Relaxed structures: P-3m1 TiS2(0001) on P63mc CdSe(0001)A

7 cells of TiS2(0001) on 4 of CdSe(0001)A, with [1-540] along [11-20]; the film is strained by −4.1% and −4.1% in the plane and +4.0% along its normal. The learned potential PET-MAD placed the film on the substrate, for up to three pairs of terminations. DFT then relaxed up to 6 Å on each side of the interface, with the rest of the substrate held and the rest of the film rigid, and the same atoms of each slab alone.

The interface (28 Cd, 56 S, 28 Se and 28 Ti atoms), relaxed in r2SCAN+rVV10:
140
Lattice="8.6569 0 0 -4.3285 7.4971 0 0 0 60.48" pbc="T T F"
Cd 6.493 3.735 7.194
Se 2.168 1.248 7.988
Se 6.497 1.343 8.223
Se -0.092 4.949 8.209
Se 4.42 4.94 8.228
Cd 2.167 6.235 8.888
Cd 0.19 2.4 9.191
Cd 4.155 2.378 9.193
Cd -2.165 6.456 9.192
Se 2.164 6.247 11.607
Se 0.008 2.495 11.811
Se 4.32 2.494 11.813
Se -2.165 6.257 11.813
Cd 2.164 1.25 12.617
Cd 6.493 1.25 12.617
Cd 0 4.998 12.617
Cd 4.329 4.998 12.617
Se 2.164 1.25 15.27
Se 6.493 1.25 15.27
Se 0 4.998 15.27
Se 4.329 4.998 15.27
Cd 0 2.499 16.142
Cd 4.329 2.499 16.142
Cd -2.164 6.248 16.142
Cd 2.164 6.248 16.142
Se 0 2.499 18.794
Se 4.329 2.499 18.794
Se -2.164 6.248 18.794
Se 2.164 6.248 18.794
Cd 2.164 1.25 19.666
Cd 6.493 1.25 19.666
Cd 0 4.998 19.666
Cd 4.329 4.998 19.666
Se 2.164 1.25 22.319
Se 6.493 1.25 22.319
Se 0 4.998 22.319
Se 4.329 4.998 22.319
Cd 0 2.499 23.19
Cd 4.329 2.499 23.19
Cd -2.164 6.248 23.19
Cd 2.164 6.248 23.19
Se -0.031 2.502 25.846
Se 4.335 2.507 25.845
Se -2.167 6.221 25.838
Se 2.164 6.24 25.803
Cd 2.151 1.241 26.66
Cd 6.474 1.208 26.76
Cd 0.019 5.014 26.752
Cd 4.301 5.014 26.763
Se 2.162 1.232 29.319
Se 6.472 0.996 29.391
Se 0.221 5.087 29.378
Se 4.123 5.129 29.394
Cd -0.143 2.546 29.605
Cd 4.462 2.587 29.629
Cd -2.143 6.066 29.705
S 5.58 0.118 32.593
S 0.013 1.201 32.576
S 3.114 2.279 32.588
S 6.197 3.34 32.58
S 0.639 4.408 32.614
S 3.717 5.479 32.615
S -1.843 6.544 32.572
Ti 3.737 0.489 34.045
Ti -3.705 6.906 34.047
Ti 6.809 1.548 34.051
Ti 1.256 2.624 34.061
Ti 4.345 3.713 34.072
Ti -1.208 4.756 34.062
Ti 1.87 5.839 34.064
S 1.876 0.838 35.502
S 4.964 1.914 35.509
S -0.604 2.978 35.511
S 2.491 4.051 35.525
S 5.591 5.135 35.512
S 0.008 6.203 35.512
S 3.114 7.278 35.513
S 5.583 0.13 38.45
S 0.018 1.201 38.45
S 3.11 2.272 38.45
S 6.202 3.343 38.45
S 0.637 4.414 38.45
S 3.728 5.485 38.45
S -1.837 6.556 38.45
Ti 3.729 0.488 39.911
Ti 6.821 1.558 39.911
Ti 1.255 2.63 39.911
Ti 4.347 3.701 39.911
Ti -1.218 4.772 39.911
Ti 1.874 5.843 39.911
Ti -3.691 6.914 39.911
S 1.873 0.844 41.373
S 4.965 1.915 41.373
S -0.601 2.986 41.373
S 2.491 4.057 41.373
S 5.583 5.128 41.373
S 0.018 6.199 41.373
S 3.11 7.27 41.373
S 5.583 0.13 44.403
S 0.018 1.201 44.403
S 3.11 2.272 44.403
S 6.202 3.343 44.403
S 0.637 4.414 44.403
S 3.728 5.485 44.403
S -1.837 6.556 44.403
Ti 3.729 0.488 45.864
Ti 6.821 1.558 45.864
Ti 1.255 2.63 45.864
Ti 4.347 3.701 45.864
Ti -1.218 4.772 45.864
Ti 1.874 5.843 45.864
Ti -3.691 6.914 45.864
S 1.873 0.844 47.326
S 4.965 1.915 47.326
S -0.601 2.986 47.326
S 2.491 4.057 47.326
S 5.583 5.128 47.326
S 0.018 6.199 47.326
S 3.11 7.27 47.326
S 5.571 0.118 50.329
S 0.006 1.189 50.329
S 3.098 2.26 50.329
S 6.189 3.331 50.329
S 0.624 4.402 50.329
S 3.716 5.473 50.329
S -1.849 6.544 50.329
Ti 3.713 0.469 51.786
Ti 6.805 1.54 51.786
Ti 1.24 2.612 51.786
Ti 4.332 3.683 51.786
Ti -1.233 4.754 51.786
Ti 1.859 5.825 51.786
Ti -3.707 6.896 51.786
S 1.862 0.834 53.254
S 4.954 1.905 53.254
S -0.611 2.976 53.254
S 2.48 4.046 53.254
S 5.572 5.117 53.254
S 0.007 6.189 53.254
S 3.099 7.26 53.254

The strained slab of P-3m1 TiS2(0001) alone (56 S and 28 Ti atoms), relaxed in r2SCAN+rVV10:
84
Lattice="8.6569 0 0 -4.3285 7.4971 0 0 0 34.56" pbc="T T F"
S 1.593 0.454 6.942
S 4.685 1.525 6.942
S -0.88 2.596 6.942
S 2.212 3.667 6.942
S 5.303 4.738 6.943
S -0.262 5.809 6.943
S 2.83 6.88 6.942
Ti 3.449 0.094 8.405
Ti 6.54 1.165 8.405
Ti 0.975 2.236 8.405
Ti 4.067 3.307 8.406
Ti -1.499 4.378 8.405
Ti 1.593 5.449 8.406
Ti 4.685 6.52 8.405
S -0.264 0.806 9.863
S 2.828 1.876 9.863
S 5.92 2.947 9.863
S 0.355 4.018 9.863
S 3.446 5.09 9.864
S -2.119 6.161 9.863
S 0.973 7.232 9.863
S 1.594 0.459 12.834
S 4.686 1.53 12.834
S -0.879 2.601 12.834
S 2.212 3.672 12.834
S 5.304 4.743 12.834
S -0.261 5.814 12.834
S 2.831 6.885 12.834
Ti 3.449 0.103 14.295
Ti 6.54 1.174 14.295
Ti 0.975 2.244 14.295
Ti 4.067 3.316 14.295
Ti -1.498 4.386 14.295
Ti 1.594 5.457 14.295
Ti 4.685 6.529 14.295
S -0.262 0.816 15.756
S 2.83 1.887 15.756
S 5.922 2.958 15.756
S 0.357 4.029 15.756
S 3.448 5.1 15.756
S -2.117 6.171 15.756
S 0.975 7.242 15.756
S 1.594 0.459 18.787
S 4.686 1.53 18.787
S -0.879 2.601 18.787
S 2.212 3.672 18.787
S 5.304 4.743 18.787
S -0.261 5.814 18.787
S 2.831 6.885 18.787
Ti 3.449 0.103 20.247
Ti 6.54 1.174 20.247
Ti 0.975 2.244 20.247
Ti 4.067 3.316 20.247
Ti -1.498 4.386 20.247
Ti 1.594 5.457 20.247
Ti 4.685 6.529 20.247
S -0.262 0.816 21.709
S 2.83 1.887 21.709
S 5.922 2.958 21.709
S 0.357 4.029 21.709
S 3.448 5.1 21.709
S -2.117 6.171 21.709
S 0.975 7.242 21.709
S 1.598 0.442 24.712
S 4.69 1.513 24.712
S -0.875 2.584 24.712
S 2.216 3.655 24.712
S 5.308 4.726 24.712
S -0.257 5.798 24.712
S 2.835 6.869 24.712
Ti 3.457 0.08 26.169
Ti 6.548 1.151 26.169
Ti 0.983 2.222 26.169
Ti 4.075 3.293 26.169
Ti -1.49 4.364 26.169
Ti 1.602 5.435 26.169
Ti 4.693 6.506 26.169
S -0.258 0.801 27.637
S 2.834 1.872 27.637
S 5.926 2.943 27.637
S 0.361 4.014 27.637
S 3.452 5.085 27.637
S -2.113 6.156 27.637
S 0.979 7.227 27.637

The interface (28 Cd, 56 S, 28 Se and 28 Ti atoms), relaxed in r2SCAN+rVV10:
140
Lattice="8.6569 0 0 -4.3285 7.4971 0 0 0 60.48" pbc="T T F"
Se 2.164 1.189 7.252
Se -0.056 5.033 7.255
Se 4.388 5.036 7.257
Cd 0.44 2.755 8.337
Cd 3.894 2.754 8.331
Cd 2.164 5.75 8.33
Cd -2.161 6.254 8.341
Se -0.002 2.505 10.929
Se 4.327 2.504 10.927
Se 2.164 6.253 10.925
Se -2.165 6.254 10.999
Cd 2.163 1.253 11.819
Cd 6.491 1.254 11.813
Cd -0.002 5.006 11.819
Cd 4.331 5.004 11.819
Se 2.164 1.25 14.468
Se 6.493 1.25 14.468
Se 0 4.998 14.468
Se 4.329 4.998 14.468
Cd 0 2.499 15.34
Cd 4.329 2.499 15.34
Cd -2.164 6.248 15.34
Cd 2.164 6.248 15.34
Se 0 2.499 17.993
Se 4.329 2.499 17.993
Se -2.164 6.248 17.993
Se 2.164 6.248 17.993
Cd 2.164 1.25 18.864
Cd 6.493 1.25 18.864
Cd 0 4.998 18.864
Cd 4.329 4.998 18.864
Se 2.164 1.25 21.517
Se 6.493 1.25 21.517
Se 0 4.998 21.517
Se 4.329 4.998 21.517
Cd 0 2.499 22.389
Cd 4.329 2.499 22.389
Cd -2.164 6.248 22.389
Cd 2.164 6.248 22.389
Se 0 2.499 25.041
Se 4.329 2.499 25.041
Se -2.164 6.248 25.041
Se 2.164 6.248 25.041
Cd 2.165 1.256 25.884
Cd 0.002 4.994 25.898
Cd 4.319 5.001 25.892
Cd 6.492 1.249 26.006
Se 2.102 1.248 28.5
Se 4.361 4.911 28.508
Se 0.082 5.035 28.518
Se 6.513 1.225 28.746
Cd -2.144 6.225 28.9
Cd 4.322 2.357 29.684
Cd -0.068 2.563 29.706
Cd 2.308 6.26 29.736
Se 2.198 3.707 30.71
S 1.567 0.503 32.485
S 4.663 1.61 32.458
S -0.832 2.607 32.455
S 5.287 4.731 32.484
S -0.242 5.844 32.49
S 2.777 6.869 32.455
S 2.198 3.693 32.831
Ti 3.396 0.136 33.95
Ti 6.528 1.195 33.925
Ti -1.469 4.426 33.946
Ti 4.683 6.49 33.947
Ti 0.901 2.149 34.111
Ti 4.18 3.314 34.106
Ti 1.53 5.595 34.111
S -2.139 6.19 35.409
S -0.339 0.771 35.452
S 2.821 1.887 35.465
S 5.985 2.954 35.459
S 0.315 4.053 35.452
S 3.446 5.136 35.455
S 0.931 7.342 35.461
S 1.573 0.475 38.369
S 4.665 1.546 38.369
S -0.9 2.617 38.369
S 2.192 3.688 38.369
S 5.284 4.759 38.369
S -0.282 5.83 38.369
S 2.81 6.901 38.369
Ti 3.428 0.119 39.83
Ti 6.52 1.19 39.83
Ti 0.955 2.261 39.83
Ti 4.046 3.332 39.83
Ti -1.519 4.403 39.83
Ti 1.573 5.474 39.83
Ti 4.665 6.545 39.83
S -0.282 0.832 41.291
S 2.809 1.903 41.291
S 5.901 2.974 41.291
S 0.336 4.045 41.291
S 3.428 5.116 41.291
S -2.137 6.187 41.291
S 0.954 7.258 41.291
S 1.573 0.475 44.322
S 4.665 1.546 44.322
S -0.9 2.617 44.322
S 2.192 3.688 44.322
S 5.284 4.759 44.322
S -0.282 5.83 44.322
S 2.81 6.901 44.322
Ti 3.428 0.119 45.783
Ti 6.52 1.19 45.783
Ti 0.955 2.261 45.783
Ti 4.046 3.332 45.783
Ti -1.519 4.403 45.783
Ti 1.573 5.474 45.783
Ti 4.665 6.545 45.783
S -0.282 0.832 47.244
S 2.809 1.903 47.244
S 5.901 2.974 47.244
S 0.336 4.045 47.244
S 3.428 5.116 47.244
S -2.137 6.187 47.244
S 0.954 7.258 47.244
S 1.577 0.459 50.247
S 4.669 1.53 50.247
S -0.896 2.6 50.247
S 2.196 3.671 50.247
S 5.287 4.743 50.247
S -0.278 5.814 50.247
S 2.814 6.885 50.247
Ti 3.436 0.096 51.704
Ti 6.528 1.167 51.704
Ti 0.963 2.238 51.704
Ti 4.054 3.309 51.704
Ti -1.511 4.38 51.704
Ti 1.581 5.451 51.704
Ti 4.673 6.522 51.704
S -0.278 0.817 53.172
S 2.813 1.888 53.172
S 5.905 2.959 53.172
S 0.34 4.03 53.172
S 3.432 5.101 53.172
S -2.133 6.172 53.172
S 0.958 7.243 53.172
